Relaxed structures from a DFT study of the gas-phase reaction MoH2Cp2 + SiF(OSiH3)3 → MoHCp2F + SiH(OSiH3)3; second reactant: a molecular model of a fluoride, surface modeled: silica

They can include metastable forms and fragments. Learned potentials proposed many of the starting structures.

A free molecule (10 C, 1 F, 11 H and 1 Mo atoms, singlet), relaxed in ωB97X-D3(BJ):
23
pbc="F F F"
Mo -0.156 0.266 0.219
C -0.57 -0.812 -1.679
H -0.076 -1.736 -1.966
C -0.123 0.509 -2.002
H 0.766 0.78 -2.567
C -1.13 1.415 -1.528
H -1.11 2.499 -1.617
C -2.166 0.653 -0.939
H -3.01 1.07 -0.393
C -1.838 -0.721 -0.999
H -2.448 -1.545 -0.637
C 2.039 -0.129 0.329
H 2.75 0.199 -0.426
C 1.71 0.571 1.538
H 2.079 1.55 1.833
C 0.832 -0.243 2.292
H 0.323 0.071 3.202
C 0.566 -1.437 1.584
H -0.067 -2.256 1.919
C 1.335 -1.375 0.367
H 1.423 -2.175 -0.363
F -1.427 0.988 1.599
H 0.3 1.859 0.233

The reactants' complex (10 C, 1 F, 21 H, 1 Mo, 3 O and 4 Si atoms, singlet), relaxed in ωB97X-D3(BJ):
40
pbc="F F F"
Mo 1.671 -0.584 0.431
C 1.139 -2.788 0.938
H 0.486 -3.076 1.759
C 2.544 -2.599 1.023
H 3.157 -2.753 1.909
C 2.999 -2.221 -0.284
H 4.035 -2.045 -0.567
C 1.871 -2.161 -1.167
H 1.885 -1.954 -2.235
C 0.725 -2.515 -0.392
H -0.299 -2.565 -0.757
C 1.675 1.451 1.511
H 0.979 1.701 2.308
C 1.463 1.71 0.131
H 0.582 2.185 -0.293
C 2.581 1.229 -0.6
H 2.721 1.301 -1.677
C 3.503 0.68 0.352
H 4.483 0.266 0.12
C 2.942 0.811 1.665
H 3.412 0.536 2.607
H 0.166 -0.236 -0.209
H 0.626 -0.635 1.734
F -1.544 2.04 1.127
Si -2.435 1.279 0.05
O -1.723 1.386 -1.391
Si -1.04 0.49 -2.591
H -1.764 0.832 -3.843
H -1.194 -0.961 -2.338
H 0.384 0.854 -2.752
O -2.639 -0.247 0.508
Si -2.504 -1.251 1.801
H -1.755 -0.605 2.903
H -3.873 -1.587 2.268
H -1.834 -2.499 1.369
O -3.858 2.042 -0.006
Si -4.697 2.924 -1.11
H -3.94 4.149 -1.473
H -4.936 2.117 -2.333
H -5.992 3.3 -0.497
